Relaxed structures from a DFT study of gaseous AsOBr; name: bromooxoarsenic

They can include metastable forms and fragments. An ion may have rearranged or come apart. Learned potentials proposed many of the starting structures.

The neutral form of AsOBr (1 As, 1 Br and 1 O atoms, singlet), relaxed in ωB97X-D3(BJ):
3
pbc="F F F"
As -0.693 0.416 -0.04
O 0.229 0.632 -1.327
Br 0.465 -1.048 1.367

The cation of AsOBr (1 As, 1 Br and 1 O atoms, charge +1, doublet), relaxed in ωB97X-D3(BJ):
3
pbc="F F F"
As -0.404 0.366 -0.72
O -1.136 0.122 0.774
Br 1.54 -0.487 -0.055

The anion of AsOBr (1 As, 1 Br and 1 O atoms, charge -1, doublet), relaxed in ωB97X-D3(BJ):
3
pbc="F F F"
As -0.76 0.428 -0.046
O 0.161 0.703 -1.387
Br 0.599 -1.131 1.433
